Relaxed structures from a DFT study of an N dangling bond (backed by two Si) near the interface of nitrided SiO2 on Si(110)

They can include metastable forms and reference structures, such as a clean host or a free molecule. Learned potentials proposed many of the starting structures, and made any amorphous part.

A reaction's end (H5N8O68Si155, charge +1), relaxed in r2SCAN:
236
Lattice="10.8886 0 0 0 11.5491 0 -0.726 -0.4287 31.4864" pbc="T T T"
N 2.419 2.975 0.143
O 5.163 3.35 0.085
H 4.075 1.015 0.274
Si 1.271 7.891 0.513
Si 1.158 4.064 0.744
Si 2.554 5.896 0.658
Si 7.821 5.475 0.821
Si 7.758 1.76 0.865
Si 6.617 7.497 0.918
Si 2.825 9.555 0.891
Si 6.58 11.302 0.92
Si 7.957 9.414 1.031
Si 1.171 11.271 1.012
Si 2.526 1.6 1.128
Si 6.389 3.61 1.161
Si 9.384 5.574 2.647
Si 10.759 7.558 2.561
Si 9.354 1.761 2.665
Si 10.8 3.636 2.73
Si 3.808 5.725 2.744
Si 5.295 7.534 2.858
Si 9.35 9.43 2.897
Si 3.955 9.467 2.912
Si 5.296 11.361 2.892
Si 10.697 11.364 2.909
Si 3.928 1.731 3.004
Si 5.128 3.771 3.045
Si 1.124 7.552 4.629
Si 8.02 1.799 4.662
Si 1.176 3.696 4.723
Si 8.062 5.623 4.67
Si 2.495 5.654 4.694
Si 6.648 3.731 4.816
Si 6.661 7.521 4.761
Si 8.003 9.449 4.813
Si 2.506 9.456 4.754
Si 1.159 11.389 4.824
Si 6.69 11.405 4.77
Si 2.506 1.757 4.851
Si 9.34 1.791 6.636
Si 3.89 5.631 6.625
Si 9.355 5.629 6.647
Si 10.702 7.558 6.619
Si 3.927 1.779 6.725
Si 5.277 3.719 6.718
Si 10.712 3.706 6.654
Si 5.275 7.537 6.668
Si 3.91 9.467 6.66
Si 9.341 9.47 6.734
Si 5.282 11.398 6.68
Si 10.683 11.402 6.725
Si 2.55 1.783 8.639
Si 7.979 1.786 8.577
Si 1.188 3.707 8.577
Si 6.627 3.717 8.63
Si 2.541 5.636 8.563
Si 7.993 5.636 8.59
Si 1.182 7.56 8.558
Si 6.619 7.551 8.606
Si 2.549 9.483 8.59
Si 7.976 9.477 8.647
Si 1.186 11.408 8.623
Si 6.621 11.405 8.627
Si -0.176 -0.139 10.543
Si 9.351 1.785 10.503
Si -0.174 3.711 10.499
Si 5.257 3.72 10.535
Si 3.892 5.641 10.498
Si 9.355 5.641 10.523
Si -0.174 7.569 10.509
Si 5.254 7.564 10.523
Si 3.896 9.488 10.525
Si 5.26 -0.139 10.564
Si 3.905 1.788 10.57
Si 9.347 9.489 10.565
Si 7.978 1.784 12.424
Si 1.18 3.711 12.427
Si 6.63 3.714 12.435
Si 2.535 5.649 12.422
Si 6.62 7.578 12.441
Si 1.181 -0.131 12.47
Si 6.621 -0.132 12.502
Si 2.548 1.783 12.502
Si 7.979 5.654 12.453
Si 1.175 7.576 12.451
Si 2.547 9.499 12.458
Si 7.987 9.495 12.499
Si -0.249 3.71 14.295
Si 5.247 3.703 14.329
Si 3.937 5.651 14.314
Si -0.193 -0.125 14.381
Si 9.308 1.77 14.361
Si 9.331 5.657 14.391
Si -0.189 7.584 14.39
Si 5.278 7.597 14.37
Si 3.932 9.53 14.372
Si 9.347 9.509 14.435
Si 5.313 -0.128 14.486
Si 3.901 1.771 14.452
Si 1.131 3.731 16.157
Si 6.607 3.691 16.219
Si 2.514 5.622 16.162
Si 1.29 7.608 16.227
Si 1.097 -0.133 16.346
Si 2.441 1.81 16.331
Si 7.968 1.786 16.308
Si 7.934 5.639 16.309
Si 6.699 7.628 16.257
Si 2.561 9.568 16.271
Si 8.091 9.514 16.443
Si 6.63 -0.169 16.5
Si 3.942 5.644 17.981
Si 5.228 7.577 18.038
Si 5.249 3.725 18.106
Si -0.147 3.778 18.09
Si 9.446 5.71 18.093
Si 9.339 1.877 18.21
Si 0.017 7.512 18.16
Si -0.241 -0.062 18.335
Si 3.767 1.795 18.268
Si 3.798 9.394 18.266
Si 5.097 -0.096 18.384
Si 9.497 9.388 18.408
O 0.967 3.963 19.308
O 6.352 4.037 19.328
H 8.464 1.948 19.416
O 3.207 5.825 19.444
O 5.926 7.503 19.524
O 2.757 8.922 19.475
O 0.744 0.235 19.62
O 9.063 5.955 19.707
N 0.662 7.104 19.777
O 8.641 9.055 19.786
O 5.63 0.391 19.924
N 3.177 1.44 19.929
Si 1.856 8.081 20.558
Si 1.678 1.05 20.652
Si 10.287 6.351 20.742
Si 4.628 1.302 20.878
Si 1.058 3.909 20.934
Si 6.02 4.064 20.924
Si 3.451 5.681 21.043
O 4.993 2.854 21.14
Si 5.915 7.155 21.098
O 0.9 2.337 21.299
N 5.195 5.56 21.348
Si 8.554 8.479 21.309
O 1.112 9.24 21.429
O 2.52 4.418 21.461
N -0.22 4.885 21.588
O 7.43 7.342 21.551
O 7.362 3.611 21.729
N 2.824 7.161 21.706
O 9.845 7.578 21.719
O 2.042 0.103 21.898
O 5.145 8.296 21.965
O 8.307 9.78 22.221
O 8.226 0.937 22.319
O 4.664 0.698 22.374
Si 1.723 10.227 22.549
Si 7.825 2.46 22.802
Si 3.788 8.1 22.824
O 3.067 9.517 23.119
Si 8.042 11.066 23.141
Si 10.025 4.522 23.156
O 9.21 3.111 23.374
O 8.996 5.671 23.644
Si 5.53 0.813 23.739
O 0.682 10.485 23.726
O 6.507 2.154 23.762
O 6.542 11.088 23.771
O 0.502 4.526 24.05
O 4.183 7.468 24.275
O 9.065 10.954 24.381
O 6.732 6.808 24.507
Si 8.169 6.178 24.942
Si -0.335 10.702 24.929
O 4.461 0.774 24.975
Si 5.327 6.928 25.294
Si 0.927 5.276 25.404
O 0.779 6.909 25.367
O 9.028 7.364 25.633
O 0.054 0.477 25.79
O 4.887 5.456 25.788
O 2.383 4.74 25.865
H 7.926 5.071 25.874
O -0.236 9.382 25.873
Si -0.393 7.792 26.122
O 4.893 10.153 26.314
Si 4.118 0.001 26.356
O -0.231 4.847 26.454
Si 3.79 4.722 26.685
O 5.547 7.759 26.683
O 2.573 11.178 26.744
O 4.401 3.272 27.069
Si -0.44 0.901 27.267
O 8.954 0.267 27.405
Si 5.596 9.202 27.395
O -0.422 2.486 27.52
O 4.667 0.824 27.639
O 7.108 9.751 27.601
O -0.297 7.507 27.722
Si -0.217 4.052 27.834
O 3.559 5.439 28.123
Si 1.865 10.846 28.176
Si 4.587 2.271 28.328
Si 8.149 10.753 28.316
O 0.597 0.271 28.357
O 1.403 9.317 28.389
O 1.185 4.357 28.586
O 9.474 4.643 28.75
O 4.786 9.204 28.838
Si 0.649 7.988 28.931
O 9.276 9.82 29.008
Si 2.305 5.403 29.133
O 5.927 2.357 29.241
O 1.788 6.906 29.238
O 3.309 2.534 29.324
O 7.334 0.075 29.409
O 2.95 11.071 29.386
O 8.447 2.484 29.682
Si 7.153 1.573 29.994
Si 3.998 9.988 30.023
Si 8.934 3.962 30.101
N -0.161 8.095 30.468
Si 9.6 9.388 30.519
N 2.724 4.896 30.715
Si 3.07 3.216 30.783
O 7.812 4.875 30.818
O 3.104 9.079 31.046
O 5.017 10.822 30.969
O 10.154 3.752 31.122
H 2.87 0.467 31.157
H 5.016 7.147 31.2
O 8.226 8.941 31.211
O -0.631 10.69 31.26

A reaction's end (H5N8O68Si155, charge +1), relaxed in r2SCAN:
236
Lattice="10.8886 0 0 0 11.5491 0 -0.726 -0.4287 31.4864" pbc="T T T"
Si 1.308 7.775 0.5
H 1.504 1.071 0.728
Si 2.596 5.716 0.653
Si 7.751 1.767 0.837
Si 7.995 5.514 0.949
Si 6.645 7.452 0.926
Si 2.85 9.495 0.853
Si 6.559 11.325 0.89
Si 7.932 9.402 0.984
Si 1.094 11.089 1.019
Si 6.533 3.709 1.138
Si 1.081 4.006 1.086
Si 2.551 2.203 1.183
Si 10.791 7.615 2.595
Si 9.312 1.796 2.671
Si 3.827 5.705 2.739
Si 9.357 5.724 2.831
Si 10.614 3.761 2.927
Si 5.301 7.518 2.857
Si 3.961 9.458 2.892
Si 9.33 9.47 2.868
Si 5.263 11.381 2.854
Si 10.674 11.412 2.933
Si 3.857 1.727 3.035
Si 5.12 3.738 2.954
Si 1.138 7.586 4.648
Si 7.984 1.807 4.665
Si 2.487 5.668 4.687
Si 1.15 3.726 4.792
Si 6.614 3.742 4.771
Si 7.978 5.682 4.757
Si 6.607 7.572 4.796
Si 2.516 9.482 4.752
Si 7.977 9.482 4.795
Si 1.154 11.407 4.836
Si 6.639 11.428 4.758
Si 2.482 1.787 4.899
Si 9.317 1.807 6.635
Si 3.87 5.653 6.625
Si 10.682 7.58 6.621
Si 5.254 3.737 6.694
Si 10.68 3.728 6.702
Si 9.326 5.654 6.686
Si 5.231 7.575 6.692
Si 3.882 9.504 6.678
Si 9.316 9.493 6.722
Si 5.258 11.422 6.688
Si 10.664 11.419 6.727
Si 3.901 1.802 6.758
Si 7.958 1.803 8.576
Si 1.163 3.726 8.608
Si 6.606 3.735 8.612
Si 2.517 5.654 8.562
Si 7.967 5.659 8.616
Si 1.157 7.579 8.561
Si 6.594 7.574 8.615
Si 2.514 9.507 8.597
Si 7.955 9.496 8.641
Si 1.157 11.43 8.631
Si 6.602 11.423 8.628
Si 2.525 1.802 8.663
Si -0.205 -0.121 10.547
Si 9.327 1.802 10.505
Si -0.2 3.728 10.52
Si 5.236 3.734 10.522
Si 3.871 5.656 10.494
Si 9.331 5.658 10.541
Si -0.197 7.584 10.511
Si 5.229 7.582 10.525
Si 3.871 9.505 10.525
Si 5.238 -0.125 10.562
Si 3.885 1.803 10.581
Si 9.324 9.503 10.561
Si 7.953 1.796 12.423
Si 1.16 3.723 12.437
Si 6.606 3.726 12.427
Si 2.514 5.66 12.418
Si 1.155 7.588 12.449
Si 6.596 7.591 12.439
Si 1.158 -0.118 12.468
Si 6.6 -0.121 12.496
Si 2.526 1.794 12.507
Si 7.953 5.667 12.462
Si 2.523 9.513 12.456
Si 7.964 9.506 12.494
Si -0.274 3.72 14.295
Si 5.223 3.712 14.32
Si 3.915 5.66 14.309
Si -0.216 -0.117 14.376
Si 3.88 1.779 14.45
Si 9.286 1.779 14.356
Si 9.309 5.667 14.393
Si -0.209 7.591 14.386
Si 5.254 7.606 14.362
Si 3.909 9.54 14.366
Si 9.328 9.516 14.426
Si 5.291 -0.12 14.477
Si 1.107 3.737 16.153
Si 6.584 3.698 16.208
Si 2.49 5.626 16.155
Si 1.27 7.613 16.221
Si 6.681 7.635 16.239
Si 1.073 -0.13 16.339
Si 2.412 1.815 16.318
Si 7.946 1.795 16.301
Si 7.911 5.645 16.306
Si 2.541 9.572 16.265
Si 8.073 9.518 16.433
Si 6.615 -0.164 16.482
Si 3.922 5.646 17.97
Si 5.215 7.572 18.018
Si 5.224 3.724 18.093
Si -0.169 3.781 18.085
Si 9.423 5.711 18.088
Si 3.741 1.794 18.242
Si 9.316 1.881 18.204
Si -0.002 7.509 18.153
Si -0.268 -0.061 18.324
Si 3.789 9.392 18.252
Si 5.08 -0.09 18.351
Si 9.478 9.385 18.398
O 0.947 3.976 19.3
O 6.324 4.026 19.319
H 8.444 1.951 19.411
O 3.195 5.833 19.436
O 5.939 7.473 19.489
O 2.744 8.916 19.454
O 0.718 0.24 19.606
O 9.048 5.95 19.704
N 0.646 7.096 19.767
O 8.622 9.043 19.772
O 5.624 0.415 19.879
N 3.155 1.432 19.902
Si 1.842 8.078 20.538
Si 1.655 1.057 20.632
Si 10.273 6.346 20.737
Si 4.61 1.3 20.842
Si 1.041 3.917 20.925
Si 5.993 4.053 20.915
Si 3.436 5.688 21.035
O 4.953 2.853 21.132
Si 5.908 7.148 21.067
O 0.882 2.344 21.28
N 5.18 5.559 21.338
Si 8.539 8.467 21.295
O 1.094 9.247 21.391
O 2.502 4.427 21.453
O 7.418 7.328 21.538
N -0.237 4.883 21.588
O 7.332 3.582 21.715
N 2.812 7.17 21.695
O 9.833 7.575 21.711
O 2.009 0.119 21.886
O 5.133 8.312 21.898
O 8.292 9.767 22.203
O 4.659 0.659 22.318
O 8.224 0.913 22.332
Si 1.702 10.232 22.512
Si 7.796 2.436 22.794
Si 3.79 8.134 22.783
O 3.062 9.547 23.065
Si 8.031 11.037 23.142
Si 10.001 4.503 23.151
O 9.173 3.1 23.367
O 8.984 5.662 23.64
Si 5.501 0.772 23.694
O 6.468 2.121 23.738
O 0.652 10.451 23.689
O 6.523 11.057 23.754
O 0.474 4.465 24.047
O 4.209 7.559 24.245
O 9.043 10.884 24.388
O 6.749 6.864 24.497
O 4.399 0.698 24.895
Si 8.158 6.179 24.934
Si -0.344 10.641 24.91
Si 5.329 6.977 25.262
Si 0.928 5.196 25.403
O 0.796 6.831 25.358
O 9.048 7.326 25.648
O 4.843 5.507 25.678
O 0.048 0.416 25.766
O 2.393 4.645 25.826
H 7.875 5.067 25.851
O -0.196 9.322 25.852
Si -0.36 7.733 26.112
Si 4.113 -0.063 26.291
O 4.891 10.091 26.264
O -0.23 4.783 26.467
Si 3.838 4.676 26.59
O 5.542 7.729 26.699
O 2.583 11.117 26.735
O 4.636 3.272 26.804
Si -0.449 0.822 27.245
O 8.952 0.179 27.396
Si 5.585 9.182 27.39
O 4.746 0.79 27.508
O -0.454 2.404 27.491
O 7.095 9.723 27.604
O -0.245 7.446 27.708
Si -0.186 3.953 27.831
Si 4.866 2.286 28.067
O 3.595 5.313 28.07
Si 1.871 10.776 28.163
O 0.578 0.171 28.331
Si 8.176 10.665 28.327
O 1.472 9.228 28.423
O 1.265 4.186 28.492
O 4.781 9.23 28.832
O 6.233 2.287 28.941
O 9.606 4.552 28.864
Si 0.707 7.881 28.925
O 9.294 9.686 28.975
O 3.673 2.701 29.068
Si 2.335 5.243 29.089
O 1.809 6.751 29.221
O 2.936 11.084 29.369
O 7.448 -0.022 29.488
O 8.625 2.38 29.8
Si 7.27 1.524 29.953
Si 3.987 10.016 30.015
Si 9.15 3.84 30.236
N -0.137 7.967 30.451
Si 9.572 9.214 30.483
Si 3.523 3.185 30.594
H 2.92 0.997 30.712
N 2.684 4.694 30.686
O 8.109 4.79 31.029
O 3.122 9.051 31.014
O 4.959 10.889 30.966
O -0.459 3.512 31.159
O 4.978 3.463 31.216
H 5.042 7.046 31.206
O 8.183 8.777 31.154
N 2.761 1.831 31.273
O -0.718 10.502 31.301

A reaction's end (H5N8O68Si155, charge +1), relaxed in r2SCAN:
236
Lattice="10.8886 0 0 0 11.5491 0 -0.726 -0.4287 31.4864" pbc="T T T"
N 2.483 2.947 0.141
O 5.227 3.352 0.054
Si 1.295 7.871 0.495
Si 2.597 5.874 0.648
Si 1.19 4.034 0.714
Si 7.844 5.492 0.823
Si 7.787 1.759 0.86
Si 6.604 7.491 0.922
Si 2.853 9.553 0.875
Si 6.562 11.335 0.899
Si 7.928 9.418 0.979
Si 1.174 11.25 1.028
Si 2.441 1.629 1.208
Si 6.428 3.612 1.152
Si 10.774 7.555 2.543
Si 9.415 5.564 2.636
Si 9.379 1.742 2.659
Si -0.059 3.609 2.719
Si 3.829 5.706 2.742
Si 5.3 7.524 2.863
Si 9.342 9.422 2.853
Si 3.967 9.463 2.906
Si 10.708 11.342 2.935
Si 5.314 11.35 2.885
Si 3.946 1.721 2.975
Si 5.151 3.757 3.031
Si 1.138 7.548 4.615
Si 8.041 1.786 4.655
Si 1.202 3.681 4.714
Si 2.507 5.645 4.684
Si 8.086 5.608 4.659
Si 2.534 1.743 4.845
Si 6.669 3.718 4.804
Si 6.679 7.508 4.754
Si 2.524 9.447 4.752
Si 8.018 9.437 4.79
Si 1.18 11.38 4.835
Si 6.705 11.395 4.764
Si 9.359 1.779 6.63
Si 10.732 3.692 6.643
Si 3.907 5.62 6.614
Si 9.375 5.617 6.637
Si 10.72 7.547 6.608
Si 3.951 1.766 6.719
Si 5.297 3.708 6.707
Si 5.295 7.523 6.662
Si 3.932 9.454 6.653
Si 9.358 9.459 6.715
Si 5.304 11.384 6.676
Si 10.7 11.391 6.729
Si 1.2 7.548 8.547
Si 2.568 1.771 8.63
Si 7.997 1.774 8.569
Si 1.206 3.695 8.567
Si 6.645 3.705 8.62
Si 2.559 5.624 8.553
Si 8.014 5.623 8.58
Si 6.638 7.538 8.599
Si 2.569 9.469 8.582
Si 7.995 9.464 8.632
Si 1.206 11.395 8.621
Si 6.641 11.391 8.621
Si 9.37 1.772 10.494
Si -0.155 3.698 10.489
Si 5.275 3.707 10.525
Si 3.91 5.628 10.488
Si 9.374 5.628 10.514
Si -0.155 7.556 10.498
Si 5.273 7.55 10.515
Si 3.915 9.474 10.517
Si -0.159 11.397 10.538
Si 3.924 1.775 10.56
Si 9.366 9.475 10.552
Si 5.279 11.396 10.556
Si 7.996 1.771 12.415
Si 1.198 3.697 12.418
Si 6.648 3.7 12.425
Si 2.553 5.635 12.412
Si 7.997 5.64 12.442
Si 1.193 7.562 12.441
Si 6.638 7.564 12.434
Si 2.564 9.486 12.449
Si 1.199 -0.145 12.463
Si 6.639 -0.145 12.493
Si 2.566 1.769 12.491
Si 8.005 9.482 12.486
Si -0.232 3.697 14.285
Si 5.264 3.69 14.319
Si 3.954 5.638 14.305
Si -0.177 -0.138 14.372
Si 3.919 1.758 14.441
Si 9.325 1.758 14.351
Si 9.348 5.644 14.38
Si -0.172 7.57 14.379
Si 5.295 7.583 14.363
Si 3.949 9.517 14.363
Si 9.364 9.496 14.421
Si 5.33 -0.141 14.476
Si 1.146 3.719 16.148
Si 6.622 3.679 16.208
Si 2.53 5.609 16.153
Si 1.307 7.596 16.216
Si 6.715 7.614 16.25
Si 1.111 -0.145 16.337
Si 2.455 1.798 16.317
Si 7.983 1.774 16.297
Si 7.951 5.627 16.297
Si 2.576 9.556 16.26
Si 8.107 9.501 16.428
Si 6.646 -0.182 16.489
Si 3.956 5.633 17.974
Si 5.242 7.565 18.03
Si 5.264 3.715 18.095
Si -0.134 3.766 18.082
Si 9.462 5.698 18.081
Si 0.035 7.498 18.149
Si 9.352 1.865 18.2
Si -0.229 -0.075 18.324
Si 3.78 1.785 18.252
Si 3.814 9.382 18.254
Si 5.111 -0.106 18.37
Si 9.512 9.373 18.392
O 0.977 3.954 19.302
O 6.366 4.03 19.317
H 8.477 1.936 19.405
O 3.222 5.812 19.438
O 5.928 7.497 19.521
O 2.776 8.905 19.462
O 0.754 0.226 19.609
O 9.077 5.946 19.693
N 0.678 7.09 19.766
O 8.648 9.034 19.763
O 5.643 0.385 19.908
N 3.187 1.431 19.911
Si 1.873 8.067 20.547
Si 1.689 1.042 20.638
Si 10.299 6.342 20.73
Si 4.637 1.294 20.86
Si 1.065 3.901 20.928
Si 6.032 4.053 20.913
Si 3.463 5.67 21.038
O 5.001 2.846 21.123
Si 5.924 7.144 21.095
O 0.911 2.327 21.288
N 5.206 5.548 21.342
Si 8.561 8.466 21.289
O 1.127 9.23 21.408
O 2.527 4.41 21.456
O 7.442 7.327 21.538
N -0.215 4.877 21.58
O 7.373 3.596 21.717
N 2.839 7.151 21.701
O 9.855 7.572 21.703
O 2.058 0.093 21.882
O 5.16 8.283 21.97
O 8.306 9.774 22.187
O 8.245 0.927 22.316
O 4.671 0.69 22.354
Si 1.733 10.218 22.529
Si 7.836 2.449 22.795
Si 3.8 8.093 22.826
O 3.074 9.511 23.108
Si 8.045 11.049 23.123
Si 10.025 4.522 23.15
O 9.216 3.108 23.37
O 8.991 5.668 23.636
Si 5.535 0.801 23.72
O 6.513 2.141 23.749
O 0.677 10.474 23.693
O 6.543 11.074 23.747
O 0.505 4.532 24.039
O 4.193 7.479 24.286
O 9.059 10.906 24.365
O 6.743 6.84 24.527
O 4.462 0.758 24.95
Si 8.18 6.196 24.939
Si -0.331 10.694 24.901
Si 5.334 6.946 25.314
Si 0.944 5.276 25.392
O 0.802 6.909 25.359
O 9.056 7.383 25.605
O 0.037 0.498 25.727
O 2.401 4.737 25.843
O 4.905 5.465 25.788
H 7.943 5.097 25.882
O -0.199 9.391 25.867
Si -0.367 7.8 26.109
Si 4.129 -0.02 26.329
O 4.946 10.157 26.3
O -0.208 4.843 26.446
Si 3.806 4.715 26.668
O 5.535 7.764 26.718
O 2.59 11.122 26.701
O 4.416 3.261 27.036
Si -0.446 0.896 27.215
O 8.955 0.251 27.375
Si 5.607 9.216 27.419
O -0.434 2.477 27.506
O 4.655 0.813 27.613
O 7.131 9.733 27.63
O -0.287 7.502 27.707
Si -0.206 4.041 27.822
O 3.569 5.417 28.112
Si 1.873 10.819 28.138
O 0.597 0.235 28.269
Si 4.592 2.261 28.298
Si 8.173 10.749 28.32
O 1.427 9.288 28.387
O 1.198 4.321 28.579
O 9.496 4.66 28.737
Si 0.663 7.964 28.92
O 4.797 9.283 28.859
O 9.312 9.832 29.019
Si 2.318 5.369 29.125
O 5.934 2.341 29.205
O 1.791 6.87 29.232
O 3.328 2.538 29.298
O 7.375 0.088 29.414
O 2.911 11.107 29.361
O 8.415 2.546 29.684
Si 7.155 1.587 29.985
Si 3.972 10.075 30.026
Si 8.945 4.007 30.096
H 0.004 1.313 30.233
H -0.666 1.266 30.539
N -0.158 8.051 30.454
Si 9.582 9.323 30.517
N 2.747 4.866 30.706
Si 3.121 3.183 30.773
O 7.844 4.937 30.82
O 3.123 9.102 31.033
O 4.938 10.949 30.991
O -0.713 3.796 31.115
O 8.179 8.862 31.147
H 4.995 7.104 31.207
O -0.689 10.573 31.359

A reaction's end (H5N8O68Si155, charge +1), relaxed in r2SCAN:
236
Lattice="10.8886 0 0 0 11.5491 0 -0.726 -0.4287 31.4864" pbc="T T T"
O 5.361 3.304 0.003
Si 1.325 7.771 0.529
Si 2.567 5.655 0.696
Si 7.804 1.735 0.879
Si 7.892 5.462 0.874
Si 6.649 7.473 0.883
Si 2.825 9.522 0.879
Si 6.564 11.318 0.918
Si 7.961 9.417 0.995
Si 1.22 11.298 1.005
Si 2.255 1.874 1.131
Si 1.062 3.902 1.102
Si 6.483 3.598 1.193
Si 10.753 7.579 2.581
Si 9.343 1.756 2.714
Si 3.846 5.711 2.744
Si 9.279 5.689 2.783
Si 5.314 7.536 2.836
Si 3.856 1.78 2.873
Si 10.578 3.758 2.932
Si 3.968 9.469 2.892
Si 9.334 9.46 2.885
Si 5.25 11.406 2.86
Si 10.713 11.372 2.897
Si 5.138 3.756 3.028
Si 1.124 7.569 4.633
Si 7.988 1.795 4.684
Si 2.492 5.664 4.685
Si 2.513 9.467 4.742
Si 2.496 1.782 4.792
Si 1.152 3.722 4.771
Si 6.629 3.734 4.822
Si 7.974 5.677 4.758
Si 6.607 7.568 4.788
Si 7.973 9.481 4.799
Si 1.162 11.401 4.813
Si 6.632 11.428 4.76
Si 9.33 1.799 6.642
Si 3.872 5.648 6.626
Si 10.687 7.577 6.617
Si 3.894 1.798 6.696
Si 5.251 3.729 6.716
Si 10.693 3.723 6.692
Si 9.338 5.65 6.677
Si 5.232 7.57 6.686
Si 3.876 9.492 6.672
Si 9.323 9.494 6.717
Si 5.249 11.415 6.68
Si 10.681 11.416 6.715
Si 2.531 1.796 8.624
Si 7.965 1.796 8.578
Si 1.17 3.721 8.601
Si 6.612 3.727 8.623
Si 2.521 5.651 8.562
Si 7.974 5.652 8.607
Si 1.161 7.576 8.559
Si 6.603 7.569 8.605
Si 2.52 9.501 8.597
Si 7.962 9.495 8.636
Si 1.164 11.424 8.624
Si 6.602 11.419 8.62
Si -0.195 -0.126 10.542
Si 9.334 1.796 10.505
Si -0.192 3.722 10.514
Si 5.243 3.729 10.527
Si 3.88 5.652 10.492
Si 9.338 5.652 10.534
Si -0.192 7.58 10.508
Si 5.24 7.577 10.519
Si 3.881 9.499 10.522
Si 5.246 -0.129 10.557
Si 3.891 1.797 10.554
Si 9.331 9.501 10.557
Si 7.963 1.791 12.424
Si 1.17 3.717 12.43
Si 6.615 3.72 12.429
Si 2.523 5.656 12.416
Si 1.164 7.582 12.446
Si 6.607 7.586 12.435
Si 1.169 -0.124 12.463
Si 6.609 -0.126 12.493
Si 2.537 1.789 12.49
Si 7.963 5.66 12.458
Si 2.533 9.506 12.454
Si 7.974 9.502 12.491
Si -0.259 3.713 14.293
Si 5.235 3.706 14.322
Si 3.927 5.654 14.307
Si -0.202 -0.123 14.374
Si 3.891 1.773 14.439
Si 9.299 1.773 14.356
Si 9.321 5.66 14.39
Si -0.198 7.586 14.384
Si 5.266 7.6 14.36
Si 3.921 9.534 14.364
Si 9.339 9.512 14.424
Si 5.303 -0.126 14.474
Si 1.121 3.73 16.152
Si 6.598 3.692 16.209
Si 2.505 5.62 16.156
Si 1.283 7.607 16.219
Si 6.696 7.628 16.237
Si 1.089 -0.136 16.338
Si 2.428 1.809 16.314
Si 7.961 1.789 16.302
Si 7.926 5.639 16.305
Si 2.556 9.566 16.265
Si 8.087 9.512 16.431
Si 6.628 -0.169 16.481
Si 3.938 5.641 17.97
Si 5.232 7.566 18.018
Si 5.239 3.718 18.094
Si -0.153 3.776 18.085
Si 9.44 5.705 18.089
Si 3.757 1.787 18.243
Si 9.332 1.875 18.205
Si 0.014 7.504 18.152
Si -0.25 -0.066 18.324
Si 3.806 9.386 18.252
Si 5.096 -0.097 18.354
Si 9.494 9.38 18.396
O 0.963 3.972 19.302
O 6.342 4.02 19.319
H 8.461 1.945 19.413
O 3.214 5.829 19.44
O 5.957 7.468 19.491
O 2.766 8.91 19.459
O 0.734 0.235 19.609
O 9.068 5.942 19.707
N 0.666 7.091 19.767
O 8.639 9.038 19.773
O 5.639 0.405 19.885
N 3.172 1.429 19.907
Si 1.863 8.071 20.54
Si 1.671 1.052 20.634
Si 10.294 6.342 20.737
Si 4.628 1.295 20.845
Si 1.061 3.912 20.926
Si 6.016 4.048 20.915
Si 3.457 5.681 21.037
O 4.978 2.846 21.137
Si 5.929 7.142 21.068
O 0.9 2.34 21.284
N 5.202 5.553 21.34
Si 8.56 8.462 21.294
O 1.115 9.239 21.395
O 2.523 4.421 21.455
O 7.438 7.325 21.542
N -0.213 4.882 21.594
O 7.359 3.579 21.713
N 2.834 7.163 21.7
O 9.853 7.57 21.713
O 2.021 0.115 21.893
O 5.156 8.305 21.903
O 8.32 9.764 22.203
O 4.677 0.659 22.326
O 8.257 0.913 22.336
Si 1.723 10.224 22.514
Si 7.826 2.437 22.792
Si 3.813 8.128 22.786
O 3.087 9.544 23.066
Si 8.059 11.034 23.141
Si 10.026 4.507 23.155
O 9.199 3.104 23.371
O 9.008 5.664 23.649
Si 5.532 0.773 23.693
O 6.498 2.12 23.737
O 0.678 10.432 23.698
O 6.551 11.056 23.75
O 0.499 4.472 24.057
O 4.234 7.56 24.254
O 9.068 10.878 24.392
O 6.771 6.864 24.522
O 4.443 0.703 24.909
Si 8.182 6.173 24.947
Si -0.322 10.628 24.914
Si 5.348 6.982 25.278
Si 0.955 5.196 25.414
O 0.827 6.831 25.385
O 4.856 5.514 25.699
O 9.075 7.311 25.67
O 0.076 0.402 25.773
O 2.414 4.633 25.852
H 7.899 5.054 25.856
O -0.178 9.317 25.867
Si -0.336 7.728 26.137
Si 4.168 -0.058 26.304
O 4.953 10.103 26.292
O -0.204 4.781 26.477
Si 3.858 4.681 26.614
O 5.551 7.729 26.721
O 2.633 11.117 26.736
O 4.674 3.29 26.852
Si -0.423 0.812 27.248
O 8.978 0.18 27.408
Si 5.622 9.178 27.421
O 4.797 0.801 27.524
O -0.416 2.395 27.5
O 7.144 9.687 27.634
O -0.225 7.447 27.734
Si -0.177 3.95 27.835
Si 4.888 2.289 28.102
O 3.599 5.311 28.097
Si 1.907 10.759 28.149
O 0.63 0.183 28.331
Si 8.205 10.664 28.346
O 1.508 9.216 28.408
O 1.267 4.172 28.531
O 9.599 4.535 28.853
O 4.81 9.236 28.861
O 6.203 2.322 29.049
Si 0.722 7.892 28.955
O 9.349 9.729 29.004
O 3.642 2.668 29.066
Si 2.34 5.243 29.112
O 1.809 6.742 29.258
O 2.962 11.078 29.365
O 7.426 -0.018 29.471
O 8.64 2.346 29.778
Si 7.28 1.509 29.994
Si 4.003 10.009 30.048
Si 9.144 3.814 30.223
H 1.399 1.906 30.317
H 2.643 0.902 30.486
N -0.095 8.021 30.482
Si 9.67 9.326 30.529
Si 3.366 3.094 30.582
N 2.695 4.653 30.704
N 2.215 1.741 30.919
O 8.071 4.741 30.992
O 3.118 9.059 31.032
O 4.947 10.917 30.994
O -0.453 3.502 31.138
H 5.026 7.107 31.179
O 8.281 8.906 31.214
O -0.575 10.649 31.24
